Relaxed structures from a DFT study of the intrinsic stacking fault on (111) in a random zinc-blende Ga0.5Al0.5P alloy

They can include metastable forms and reference structures, such as a clean host or a free molecule. Learned potentials proposed many of the starting structures, and made any amorphous part.

The alloy (36 Al, 36 Ga and 72 P atoms), relaxed in r2SCAN:
144
Lattice="11.5957 -6.6948 0 0 13.3896 0 0 -2.2316 18.964" pbc="T T T"
Ga 9.66 -5.583 0.393
Ga 3.864 -2.231 0.392
Al 7.728 -2.236 0.392
Al 11.594 -2.234 0.389
Ga 1.931 1.112 0.389
Al 5.8 1.117 0.39
Ga 9.662 1.118 0.386
Al 3.873 4.464 0.392
Ga 7.734 4.467 0.394
Al 1.937 7.813 0.39
Ga 5.8 7.81 0.394
Al -0.001 11.163 0.394
P 9.66 -5.578 2.757
P 3.865 -2.231 2.758
P 7.728 -2.235 2.761
P 1.935 1.116 2.756
P 5.799 1.113 2.758
P 9.663 1.118 2.755
P 0 4.462 2.758
P 3.869 4.465 2.76
P 7.732 4.466 2.759
P 1.934 7.816 2.758
P 5.797 7.813 2.758
P -0.001 11.162 2.76
Ga 7.727 -4.468 3.546
Ga 1.932 -1.115 3.545
Ga 5.796 -1.12 3.548
Al 9.661 -1.114 3.548
Al 0 2.227 3.545
Al 3.87 2.231 3.547
Al 7.73 2.232 3.545
Al 1.935 5.582 3.548
Ga 5.804 5.583 3.547
Ga 9.661 5.584 3.546
Al -0.001 8.93 3.548
Ga 3.869 8.929 3.543
P 7.731 -4.468 5.913
P 1.933 -1.117 5.912
P 5.799 -1.118 5.914
P 9.662 -1.116 5.916
P 0.002 2.228 5.913
P 3.87 2.233 5.916
P 7.732 2.232 5.914
P 11.591 2.231 5.916
P 1.929 5.577 5.916
P 5.8 5.577 5.913
P 9.663 5.576 5.911
P 3.865 8.925 5.91
Ga 11.594 -6.699 6.699
Al 5.798 -3.35 6.699
Al 9.664 -3.351 6.702
Al 3.867 0.002 6.701
Ga 7.73 0.004 6.703
Ga 11.592 0.002 6.706
Al 1.935 3.344 6.706
Ga 5.805 3.349 6.704
Ga 9.659 3.349 6.703
Al 3.863 6.693 6.702
Ga 7.732 6.688 6.698
Al 1.931 10.04 6.701
P 5.796 -3.348 9.069
P 9.661 -3.345 9.07
P 0.005 0 9.066
P 3.867 0 9.07
P 7.727 0.002 9.069
P 1.936 3.348 9.073
P 5.796 3.35 9.069
P 9.662 3.351 9.067
P -0.001 6.696 9.071
P 3.865 6.693 9.07
P 7.728 6.695 9.066
P 1.936 10.041 9.069
Al 9.665 -5.581 9.859
Ga 3.866 -2.23 9.866
Al 7.724 -2.228 9.866
Ga 1.938 1.118 9.863
Ga 5.797 1.121 9.862
Al 9.66 1.119 9.86
Al 0.004 4.464 9.867
Ga 3.867 4.462 9.867
Ga 7.726 4.463 9.857
Ga 1.934 7.807 9.864
Al 5.793 7.81 9.867
Al 0.003 11.159 9.861
P 9.659 -5.578 12.236
P 3.868 -2.232 12.24
P 7.725 -2.229 12.242
P 1.936 1.12 12.238
P 5.802 1.119 12.237
P 9.664 1.11 12.238
P 0.002 4.464 12.242
P 3.867 4.464 12.241
P 7.728 4.464 12.234
P 1.932 7.805 12.239
P 5.792 7.814 12.243
P 0.001 11.158 12.237
Ga 5.795 -3.346 13.045
Al 9.66 -3.345 13.035
Al 0 0.005 13.031
Al 3.869 0.002 13.031
Ga 7.73 0 13.038
Ga 1.937 3.35 13.037
Ga 5.798 3.348 13.029
Al 9.66 3.344 13.03
Ga 0.004 6.693 13.039
Ga 3.862 6.695 13.038
Al 7.724 6.697 13.034
Al 1.936 10.038 13.03
P 11.594 -6.689 15.408
P 5.795 -3.347 15.418
P 9.658 -3.35 15.411
P 3.862 -0.006 15.41
P 7.73 -0.007 15.41
P 1.934 3.342 15.412
P 5.799 3.346 15.405
P 9.663 3.35 15.408
P 0.007 6.696 15.413
P 3.865 6.697 15.411
P 7.727 6.7 15.412
P 1.936 10.042 15.408
Ga 9.66 -5.579 16.206
Ga 3.863 -2.236 16.207
Ga 7.728 -2.237 16.203
Al 11.594 -2.234 16.195
Ga 1.932 1.111 16.204
Al 5.796 1.112 16.195
Al 9.664 1.114 16.194
Al 3.868 4.462 16.194
Al 7.73 4.467 16.195
Ga 1.939 7.815 16.204
Ga 5.794 7.814 16.205
Al 0.003 11.163 16.196
P 9.66 -5.584 18.571
P 3.866 -2.233 18.569
P 7.73 -2.235 18.567
P 1.936 1.115 18.569
P 5.803 1.117 18.564
P 9.664 1.117 18.564
P 0.002 4.463 18.564
P 3.868 4.463 18.563
P 7.73 4.463 18.564
P 11.593 4.465 18.564
P 1.932 7.813 18.569
P 5.794 7.81 18.569

The alloy (36 Al, 36 Ga and 72 P atoms), relaxed in r2SCAN:
144
Lattice="11.5957 -6.6948 0 0 13.3896 0 1.9326 1.1158 18.9642" pbc="T T T"
Al 7.729 -2.235 0.392
Al 11.595 -2.234 0.389
Ga 1.931 1.112 0.389
Al 5.801 1.117 0.39
Ga 9.662 1.118 0.387
Al 3.873 4.465 0.391
Ga 7.734 4.468 0.394
Al 11.595 4.469 0.394
Al 1.937 7.814 0.391
Ga 5.801 7.811 0.393
Ga 9.66 7.807 0.392
Ga 3.864 11.159 0.392
P 7.727 -2.237 2.761
P 11.594 -2.234 2.758
P 1.934 1.114 2.756
P 5.798 1.111 2.758
P 9.662 1.116 2.756
P 3.868 4.463 2.759
P 7.731 4.464 2.759
P 11.594 4.465 2.761
P 1.933 7.814 2.758
P 5.796 7.811 2.757
P 9.659 7.81 2.757
P 3.863 11.157 2.758
Al 11.594 -4.469 3.545
Ga 5.795 -1.122 3.548
Al 9.66 -1.116 3.548
Al 3.869 2.229 3.547
Al 7.73 2.231 3.545
Al 11.594 2.234 3.549
Al 1.934 5.581 3.548
Ga 5.803 5.582 3.546
Ga 9.66 5.583 3.546
Ga 3.868 8.928 3.543
Ga 7.726 8.92 3.546
Ga 1.932 12.274 3.545
P 11.598 -4.466 5.913
P 5.8 -1.116 5.914
P 9.663 -1.114 5.916
P 3.871 2.235 5.915
P 7.733 2.234 5.914
P 11.592 2.233 5.917
P 1.93 5.579 5.915
P 5.801 5.579 5.913
P 9.664 5.578 5.912
P 3.867 8.927 5.91
P 7.731 8.922 5.913
P 1.934 12.274 5.912
Al 9.664 -3.35 6.701
Al 3.868 0.003 6.701
Ga 7.73 0.005 6.702
Ga 11.593 0.004 6.707
Al 1.936 3.346 6.705
Ga 5.805 3.35 6.705
Ga 9.66 3.35 6.704
Al 3.864 6.694 6.701
Ga 7.733 6.689 6.698
Ga 11.595 6.691 6.699
Al 1.932 10.041 6.701
Al 5.799 10.041 6.7
P 9.659 -3.347 9.069
P 3.867 -0.002 9.069
P 7.727 0.001 9.068
P 11.594 0.002 9.072
P 1.936 3.346 9.071
P 5.798 3.349 9.069
P 9.662 3.351 9.069
P 3.865 6.693 9.07
P 7.728 6.694 9.066
P 11.6 6.693 9.066
P 1.935 10.041 9.069
P 5.795 10.04 9.07
Al 7.723 -2.229 9.866
Al 11.597 -2.232 9.864
Ga 1.937 1.114 9.86
Ga 5.797 1.118 9.861
Al 9.657 1.121 9.862
Ga 3.867 4.464 9.863
Ga 7.73 4.464 9.86
Al 11.598 4.462 9.864
Ga 1.935 7.811 9.865
Al 5.795 7.808 9.866
Al 9.664 7.807 9.86
Ga 3.863 11.157 9.868
P 7.722 -2.227 12.243
P 11.591 -2.23 12.239
P 1.934 1.115 12.236
P 5.801 1.117 12.237
P 9.657 1.118 12.24
P 3.869 4.468 12.238
P 7.735 4.466 12.237
P 11.598 4.457 12.24
P 1.934 7.809 12.24
P 5.799 7.812 12.243
P 9.659 7.809 12.237
P 3.865 11.153 12.241
Al 9.655 -3.346 13.035
Al 3.87 -0.002 13.029
Ga 7.727 0.002 13.044
Al 11.591 0.003 13.034
Al 5.802 3.349 13.031
Ga 9.663 3.346 13.037
Al 1.934 3.352 13.028
Ga 3.868 6.698 13.038
Ga 7.729 6.693 13.035
Al 11.594 6.691 13.031
Ga 1.937 10.038 13.036
Ga 5.794 10.043 13.042
P 9.659 -3.341 15.412
P 3.869 0.001 15.407
P 7.727 0.001 15.418
P 11.591 -0.001 15.41
P 5.795 3.342 15.41
P 9.663 3.341 15.41
P 1.931 3.353 15.406
P 3.865 6.69 15.412
P 7.732 6.693 15.409
P 11.598 6.698 15.409
P 1.94 10.042 15.411
P 5.798 10.046 15.413
Ga 7.726 -2.227 16.206
Ga 11.593 -2.231 16.205
Al 1.937 1.121 16.197
Ga 5.796 1.112 16.206
Ga 9.661 1.111 16.202
Ga 3.865 4.458 16.203
Al 7.73 4.459 16.196
Al 11.598 4.462 16.193
Al 1.93 7.808 16.196
Al 5.8 7.81 16.194
Al 9.663 7.815 16.195
Ga 3.871 11.163 16.203
P 7.727 -2.231 18.57
P 11.594 -2.235 18.569
P 1.931 1.118 18.565
P 5.799 1.115 18.569
P 9.663 1.113 18.567
P 3.869 4.463 18.569
P 7.736 4.465 18.566
P 11.597 4.465 18.564
P 1.935 7.812 18.564
P 5.801 7.811 18.563
P 9.663 7.811 18.564
P 3.865 11.162 18.569

The alloy (36 Al, 36 Ga and 72 P atoms), relaxed in r2SCAN:
144
Lattice="11.5957 -6.6948 0 0 13.3896 0 -1.9326 1.1158 18.9637" pbc="T T T"
Ga 3.863 -2.231 0.393
Al 7.728 -2.235 0.392
Ga 1.931 1.112 0.389
Al 5.8 1.117 0.391
Ga 9.661 1.118 0.387
Al -0.002 4.461 0.389
Al 3.872 4.465 0.391
Ga 7.733 4.468 0.394
Al 1.936 7.814 0.391
Ga 5.8 7.811 0.393
Ga 9.659 7.807 0.393
Al -0.001 11.163 0.394
P 3.866 -2.232 2.759
P 7.729 -2.236 2.76
P 1.936 1.114 2.756
P 5.801 1.111 2.758
P 9.664 1.116 2.756
P 0.001 4.46 2.758
P 3.87 4.463 2.759
P 7.733 4.464 2.759
P 1.935 7.814 2.759
P 5.798 7.811 2.757
P 9.661 7.81 2.757
P 0 11.16 2.761
Ga 1.933 -1.116 3.546
Ga 5.797 -1.121 3.548
Al 9.662 -1.116 3.548
Al 0 2.225 3.545
Al 3.871 2.23 3.548
Al 7.731 2.231 3.546
Al 1.936 5.581 3.548
Ga 5.804 5.582 3.546
Ga 9.661 5.583 3.546
Al 0 8.928 3.549
Ga 3.87 8.928 3.543
Ga 7.728 8.92 3.546
P 1.932 -1.115 5.913
P 5.798 -1.115 5.914
P 9.661 -1.114 5.916
P 0.001 2.229 5.913
P 3.869 2.235 5.916
P 7.731 2.234 5.914
P 1.928 5.579 5.915
P 5.799 5.579 5.913
P 9.662 5.578 5.912
P -0.005 8.928 5.917
P 3.864 8.927 5.91
P 7.73 8.923 5.912
Al 9.663 -3.35 6.701
Al 3.866 0.003 6.701
Ga 7.729 0.005 6.703
Al 1.934 3.346 6.706
Ga 5.804 3.35 6.705
Ga 9.658 3.35 6.704
Ga -0.004 6.698 6.707
Al 3.862 6.694 6.701
Ga 7.732 6.689 6.698
Al 1.931 10.041 6.702
Al 5.797 10.041 6.699
Ga -0.002 13.386 6.7
P 9.662 -3.347 9.069
P 0.006 -0.002 9.067
P 3.867 -0.001 9.07
P 7.727 0.003 9.069
P 1.937 3.346 9.072
P 5.798 3.349 9.069
P 9.663 3.351 9.068
P 0 6.696 9.072
P 3.864 6.693 9.069
P 7.73 6.692 9.066
P 1.935 10.04 9.071
P 5.794 10.042 9.068
Ga 3.862 -2.229 9.869
Al 7.725 -2.23 9.862
Ga 1.94 1.114 9.863
Ga 5.793 1.12 9.864
Al 9.661 1.121 9.861
Al 0.004 4.464 9.866
Ga 3.869 4.463 9.865
Ga 7.729 4.46 9.86
Ga 1.934 7.809 9.866
Al 5.794 7.808 9.863
Al 9.666 7.807 9.859
Al 0.003 11.156 9.864
P 9.666 -5.58 12.236
P 3.86 -2.229 12.242
P 7.726 -2.229 12.238
P 1.935 1.115 12.238
P 5.794 1.118 12.239
P 9.664 1.118 12.239
P 0.003 4.469 12.241
P 3.87 4.464 12.238
P 7.733 4.458 12.237
P 1.933 7.811 12.241
P 5.794 7.81 12.238
P -0.001 11.153 12.24
Al 9.663 -3.342 13.031
Ga 3.864 0.002 13.038
Al 7.728 0.003 13.034
Al 1.936 3.348 13.033
Ga 5.8 3.346 13.032
Ga 9.665 3.345 13.039
Ga 0.003 6.701 13.041
Ga 3.863 6.693 13.032
Al 7.729 6.692 13.03
Ga 1.931 10.042 13.037
Al 5.792 10.044 13.035
Al 0.005 13.385 13.033
P 5.793 -3.341 15.412
P 9.66 -3.342 15.408
P 0.004 0.001 15.41
P 3.863 0.001 15.414
P 7.725 -0.001 15.41
P 1.93 3.341 15.411
P 5.799 3.34 15.406
P 9.669 3.349 15.413
P 0 6.691 15.414
P 3.866 6.693 15.407
P 7.732 6.696 15.408
P 1.933 10.045 15.41
Al 9.666 -5.574 16.197
Ga 3.86 -2.227 16.205
Ga 7.726 -2.23 16.206
Ga 1.932 1.111 16.207
Ga 5.795 1.112 16.201
Al 9.66 1.114 16.196
Ga -0.001 4.458 16.203
Al 3.865 4.458 16.194
Al 7.731 4.462 16.194
Al 1.935 7.811 16.195
Al 5.797 7.814 16.194
Ga 0.007 11.163 16.203
P 9.66 -5.577 18.565
P 7.727 -2.235 18.57
P 1.933 1.115 18.569
P 5.797 1.113 18.566
P 9.664 1.117 18.564
P 0.003 4.463 18.569
P 3.87 4.465 18.564
P 7.73 4.465 18.564
P 1.934 7.812 18.563
P 5.797 7.811 18.563
P -0.001 11.161 18.569
P 3.861 11.159 18.569

The alloy (36 Al, 36 Ga and 72 P atoms), relaxed in r2SCAN:
144
Lattice="11.5957 -6.6948 0 0 13.3896 0 1.9326 1.1158 18.9639" pbc="T T T"
Al 7.73 -2.236 0.39
Al 11.594 -2.234 0.386
Ga 1.933 1.112 0.395
Al 5.801 1.117 0.389
Ga 9.66 1.119 0.394
Al 3.872 4.465 0.389
Ga 7.732 4.469 0.4
Al 11.595 4.469 0.392
Al 1.935 7.814 0.388
Ga 5.8 7.81 0.399
Ga 9.661 7.807 0.401
Ga 3.864 11.158 0.398
P 7.729 -2.236 2.76
P 11.596 -2.233 2.756
P 1.936 1.115 2.761
P 5.8 1.111 2.757
P 9.664 1.117 2.76
P 3.869 4.464 2.758
P 7.732 4.465 2.763
P 11.595 4.467 2.761
P 1.934 7.815 2.756
P 5.797 7.811 2.762
P 9.661 7.811 2.763
P 3.865 11.159 2.762
Al 11.596 -4.467 3.548
Ga 5.798 -1.121 3.549
Al 9.662 -1.116 3.549
Al 3.872 2.231 3.549
Al 7.729 2.231 3.548
Al 1.935 5.582 3.547
Ga 5.802 5.582 3.549
Ga 9.662 5.583 3.55
Ga 3.868 8.928 3.544
Ga 7.727 8.922 3.549
Ga 1.932 12.274 3.548
Al 11.596 2.235 3.55
P 11.596 -4.467 5.916
P 5.799 -1.117 5.915
P 9.661 -1.115 5.917
P 3.869 2.233 5.917
P 7.73 2.233 5.916
P 11.59 2.232 5.918
P 1.928 5.578 5.914
P 5.798 5.577 5.915
P 9.662 5.577 5.914
P 3.864 8.926 5.911
P 7.73 8.921 5.916
P 1.932 12.273 5.916
Al 9.663 -3.35 6.705
Al 3.867 0.002 6.704
Ga 7.73 0.004 6.704
Ga 11.592 0.003 6.707
Al 1.935 3.346 6.707
Ga 5.803 3.348 6.708
Ga 9.658 3.349 6.705
Al 3.861 6.693 6.701
Ga 7.731 6.688 6.701
Ga 11.594 6.69 6.702
Al 1.931 10.04 6.703
Al 5.797 10.04 6.701
P 9.663 -3.346 9.073
P 3.869 -0.001 9.073
P 7.729 0.003 9.07
P 11.596 0.003 9.073
P 1.937 3.347 9.073
P 5.797 3.348 9.073
P 9.662 3.353 9.069
P 3.864 6.693 9.069
P 7.73 6.693 9.069
P 11.602 6.694 9.069
P 1.937 10.041 9.072
P 5.797 10.041 9.07
Al 7.725 -2.229 9.861
Al 11.601 -2.23 9.862
Ga 1.939 1.115 9.857
Ga 5.798 1.118 9.86
Al 9.661 1.123 9.856
Ga 3.867 4.464 9.861
Ga 7.726 4.461 9.858
Al 11.599 4.462 9.859
Ga 1.934 7.81 9.861
Al 5.794 7.807 9.86
Al 9.666 7.808 9.856
Ga 3.867 11.159 9.865
P 7.73 -2.229 12.229
P 11.596 -2.227 12.229
P 1.935 1.113 12.225
P 5.798 1.115 12.226
P 9.66 1.118 12.225
P 3.864 4.463 12.225
P 7.725 4.462 12.225
P 11.595 4.46 12.226
P 1.931 7.81 12.226
P 5.797 7.808 12.227
P 9.662 7.81 12.225
P 3.867 11.156 12.228
Al 11.598 -4.461 13.02
Ga 5.797 -1.115 13.021
Al 9.662 -1.111 13.026
Al 3.868 2.232 13.02
Ga 7.728 2.23 13.02
Ga 11.593 2.227 13.02
Ga 1.936 5.581 13.021
Ga 5.792 5.576 13.018
Al 9.66 5.575 13.02
Ga 3.864 8.925 13.017
Al 7.727 8.928 13.024
Al 1.934 12.269 13.021
P 11.6 -4.461 15.397
P 5.8 -1.115 15.398
P 9.662 -1.117 15.401
P 3.872 2.231 15.397
P 7.728 2.226 15.395
P 11.589 2.228 15.395
P 1.934 5.577 15.396
P 5.793 5.579 15.393
P 9.66 5.581 15.396
P 3.862 8.931 15.392
P 7.73 8.933 15.399
P 1.937 12.274 15.397
Ga 7.728 -2.227 16.201
Ga 11.596 -2.231 16.196
Al 1.939 1.119 16.193
Ga 5.8 1.111 16.196
Ga 9.659 1.112 16.193
Ga 3.865 4.459 16.194
Al 7.727 4.46 16.188
Al 11.594 4.461 16.188
Al 1.929 7.812 16.186
Al 5.796 7.816 16.186
Al 9.664 7.817 16.191
Ga 3.872 11.161 16.194
P 7.726 -2.233 18.573
P 11.594 -2.238 18.57
P 1.931 1.121 18.569
P 5.798 1.113 18.569
P 9.664 1.114 18.567
P 3.869 4.461 18.568
P 7.735 4.465 18.565
P 11.594 4.466 18.567
P 1.93 7.814 18.563
P 5.8 7.813 18.563
P 9.664 7.812 18.569
P 3.866 11.163 18.569

The alloy (36 Al, 36 Ga and 72 P atoms), relaxed in r2SCAN:
144
Lattice="11.5957 -6.6948 0 0 13.3896 0 -1.9326 1.1158 18.9642" pbc="T T T"
Al 7.729 -2.236 0.391
Ga 1.932 1.112 0.397
Al 5.802 1.117 0.388
Ga 9.659 1.12 0.394
Al -0.002 4.461 0.385
Al 3.873 4.466 0.389
Ga 7.732 4.47 0.4
Al 1.935 7.814 0.388
Ga 5.8 7.81 0.399
Ga 9.659 7.807 0.399
Al -0.003 11.164 0.392
Ga 3.864 11.157 0.397
P 3.865 -2.232 2.762
P 7.728 -2.236 2.76
P 1.935 1.115 2.762
P 5.799 1.112 2.756
P 9.662 1.117 2.76
P -0.001 4.461 2.756
P 3.868 4.464 2.758
P 7.731 4.466 2.764
P 1.933 7.815 2.757
P 5.797 7.811 2.762
P 9.659 7.811 2.762
P -0.002 11.161 2.761
Ga 1.932 -1.117 3.548
Ga 5.797 -1.12 3.549
Al 9.661 -1.116 3.549
Al -0.001 2.228 3.548
Al 3.871 2.231 3.549
Al 7.729 2.231 3.548
Al 1.934 5.582 3.546
Ga 5.802 5.582 3.549
Ga 9.661 5.583 3.55
Ga 3.867 8.928 3.544
Ga 7.726 8.922 3.549
Al 0 8.93 3.55
P 1.935 -1.117 5.916
P 5.801 -1.117 5.915
P 9.663 -1.115 5.917
P 0.003 2.228 5.916
P 3.871 2.233 5.917
P 7.732 2.233 5.916
P 1.93 5.577 5.914
P 5.8 5.577 5.915
P 9.664 5.577 5.915
P -0.003 8.927 5.918
P 3.866 8.926 5.911
P 7.732 8.921 5.916
Al 9.665 -3.35 6.704
Al 3.869 0.002 6.704
Ga 7.731 0.004 6.704
Al 1.936 3.346 6.707
Ga 5.805 3.348 6.708
Ga 9.659 3.349 6.705
Ga -0.002 6.698 6.707
Al 3.863 6.693 6.701
Ga 7.733 6.688 6.701
Al 1.932 10.04 6.704
Al 5.799 10.04 6.701
Ga -0.001 13.385 6.702
P 9.661 -3.346 9.073
P 0.004 -0.001 9.069
P 3.867 -0.002 9.073
P 7.727 0.003 9.07
P 1.935 3.346 9.073
P 5.795 3.348 9.072
P 9.66 3.353 9.069
P -0.002 6.698 9.072
P 3.862 6.693 9.069
P 7.728 6.693 9.069
P 1.935 10.042 9.072
P 5.795 10.041 9.07
Ga 3.866 -2.231 9.865
Al 7.724 -2.229 9.86
Ga 1.937 1.115 9.858
Ga 5.796 1.118 9.859
Al 9.659 1.123 9.856
Al 0.004 4.465 9.862
Ga 3.866 4.464 9.861
Ga 7.725 4.462 9.857
Ga 1.933 7.81 9.86
Al 5.792 7.807 9.86
Al 9.664 7.808 9.856
Al 0.002 11.157 9.859
P 9.664 -5.58 12.226
P 3.868 -2.233 12.229
P 7.73 -2.229 12.228
P 1.935 1.112 12.225
P 5.799 1.114 12.225
P 9.662 1.118 12.225
P 0.001 4.467 12.229
P 3.866 4.462 12.225
P 7.728 4.463 12.224
P 1.932 7.812 12.225
P 5.798 7.809 12.226
P 0 11.156 12.227
Al 7.728 -4.461 13.024
Ga 5.798 -1.116 13.022
Al 9.663 -1.113 13.026
Al 0.005 2.233 13.022
Al 3.866 2.229 13.02
Ga 7.727 2.232 13.017
Ga 1.936 5.583 13.018
Ga 5.794 5.578 13.014
Al 9.663 5.575 13.023
Ga 0 8.925 13.02
Ga 3.865 8.926 13.017
Al 1.934 12.27 13.023
P 7.733 -4.46 15.398
P 1.935 -1.115 15.4
P 5.797 -1.118 15.398
P 9.664 -1.119 15.401
P 0.009 2.23 15.399
P 3.864 2.224 15.397
P 7.724 2.229 15.393
P 1.93 5.58 15.393
P 5.795 5.582 15.391
P 9.665 5.578 15.398
P -0.004 8.93 15.394
P 3.865 8.932 15.393
Al 9.668 -5.575 16.193
Ga 3.864 -2.23 16.197
Ga 7.728 -2.231 16.198
Ga 1.935 1.11 16.203
Ga 5.797 1.11 16.193
Al 9.658 1.116 16.188
Ga 0.002 4.459 16.196
Al 3.864 4.46 16.187
Al 7.727 4.461 16.187
Al 1.932 7.816 16.184
Al 5.797 7.816 16.186
Ga 0.006 11.16 16.197
P 9.661 -5.574 18.569
P 7.727 -2.238 18.571
P 1.933 1.113 18.573
P 5.8 1.112 18.566
P 9.66 1.12 18.565
P 0.005 4.461 18.57
P 3.871 4.466 18.565
P 7.727 4.466 18.567
P 1.935 7.814 18.562
P 5.797 7.812 18.566
P 0 11.163 18.571
P 3.862 11.156 18.571

The alloy (36 Al, 36 Ga and 72 P atoms), relaxed in r2SCAN:
144
Lattice="11.5957 -6.6948 0 0 13.3896 0 0 -2.2316 18.9641" pbc="T T T"
Ga 9.659 -5.584 0.4
Ga 3.863 -2.232 0.397
Al 7.728 -2.237 0.391
Ga 1.932 1.11 0.395
Al 5.801 1.117 0.389
Ga 9.661 1.12 0.392
Al -0.001 4.461 0.387
Al 3.874 4.466 0.388
Ga 7.732 4.469 0.4
Al 11.594 4.469 0.393
Al 1.936 7.816 0.388
Ga 5.8 7.811 0.4
P 9.66 -5.58 2.763
P 3.865 -2.232 2.761
P 7.728 -2.237 2.76
P 1.936 1.113 2.761
P 5.799 1.111 2.757
P 9.663 1.117 2.759
P 0 4.461 2.757
P 3.869 4.463 2.758
P 7.731 4.465 2.764
P 1.933 7.815 2.757
P 5.797 7.81 2.763
P -0.001 11.161 2.761
Ga 1.932 -1.117 3.549
Ga 5.797 -1.121 3.549
Al 9.661 -1.116 3.548
Al 0 2.227 3.548
Al 3.871 2.23 3.548
Al 7.729 2.23 3.547
Al 1.935 5.582 3.546
Ga 5.802 5.581 3.55
Al 0 8.929 3.55
Ga 3.867 8.928 3.544
Ga 7.727 -4.468 3.55
Ga 9.662 5.582 3.55
P 7.731 -4.466 5.916
P 1.934 -1.115 5.916
P 5.8 -1.116 5.915
P 9.662 -1.113 5.917
P 0.002 2.23 5.916
P 3.87 2.235 5.917
P 7.731 2.235 5.915
P 11.591 2.234 5.918
P 1.929 5.58 5.914
P 5.799 5.579 5.916
P 9.663 5.579 5.915
P 3.865 8.928 5.912
Ga 11.594 -6.698 6.702
Al 5.798 -3.349 6.701
Al 9.664 -3.349 6.704
Al 3.868 0.003 6.703
Ga 7.73 0.006 6.704
Ga 11.593 0.005 6.707
Al 1.936 3.347 6.706
Ga 5.804 3.349 6.707
Ga 9.658 3.35 6.704
Al 3.862 6.694 6.702
Ga 7.732 6.689 6.701
Al 1.931 10.041 6.704
P 5.796 -3.351 9.071
P 9.662 -3.348 9.073
P 0.005 -0.003 9.069
P 3.868 -0.003 9.073
P 7.728 0.001 9.07
P 1.936 3.345 9.073
P 5.796 3.347 9.072
P 9.661 3.352 9.069
P 0 6.696 9.073
P 3.863 6.692 9.07
P 7.728 6.692 9.069
P 1.936 10.04 9.072
Al 9.665 -5.583 9.856
Ga 3.866 -2.232 9.866
Al 7.725 -2.23 9.86
Ga 1.938 1.114 9.857
Ga 5.797 1.117 9.859
Al 9.66 1.122 9.855
Al 0.005 4.463 9.862
Ga 3.867 4.463 9.861
Ga 7.725 4.461 9.857
Ga 1.934 7.809 9.861
Al 5.793 7.806 9.862
Al 0.003 11.156 9.859
P 9.662 -5.579 12.226
P 3.867 -2.234 12.229
P 7.73 -2.23 12.228
P 1.934 1.114 12.225
P 5.798 1.115 12.224
P 9.663 1.119 12.224
P 0.001 4.467 12.229
P 3.866 4.465 12.225
P 7.727 4.465 12.223
P 1.933 7.813 12.226
P 5.797 7.81 12.229
P 0.001 11.156 12.227
Al 7.727 -4.463 13.025
Al 1.936 -1.118 13.022
Ga 5.797 -1.117 13.021
Al 9.661 -1.111 13.025
Al 0.002 2.231 13.021
Al 3.865 2.232 13.018
Ga 7.729 2.234 13.013
Ga 1.937 5.586 13.018
Ga 5.794 5.58 13.018
Al 9.662 5.578 13.022
Ga 0.002 8.924 13.021
Ga 3.864 8.924 13.021
P 7.729 -4.465 15.401
P 1.94 -1.117 15.399
P 5.797 -1.122 15.396
P 9.657 -1.119 15.399
P 0.002 2.227 15.399
P 3.861 2.232 15.394
P 7.728 2.235 15.391
P 1.93 5.584 15.393
P 5.796 5.584 15.394
P 9.664 5.582 15.397
P 0.002 8.927 15.395
P 3.866 8.927 15.397
Ga 9.662 -5.579 16.2
Ga 3.868 -2.237 16.196
Ga 7.726 -2.237 16.197
Al 11.593 -2.232 16.189
Ga 1.933 1.11 16.2
Al 5.797 1.114 16.186
Al 9.66 1.115 16.187
Al 3.864 4.468 16.186
Al 7.729 4.469 16.187
Ga 1.937 7.815 16.192
Ga 5.794 7.812 16.197
Al 0.004 11.162 16.19
P 9.661 -5.586 18.572
P 3.866 -2.235 18.569
P 7.732 -2.235 18.569
P 1.938 1.112 18.573
P 5.805 1.117 18.564
P 9.661 1.12 18.566
P -0.001 4.466 18.565
P 3.868 4.467 18.564
P 7.729 4.465 18.567
P 11.593 4.467 18.567
P 1.932 7.817 18.567
P 5.793 7.808 18.571
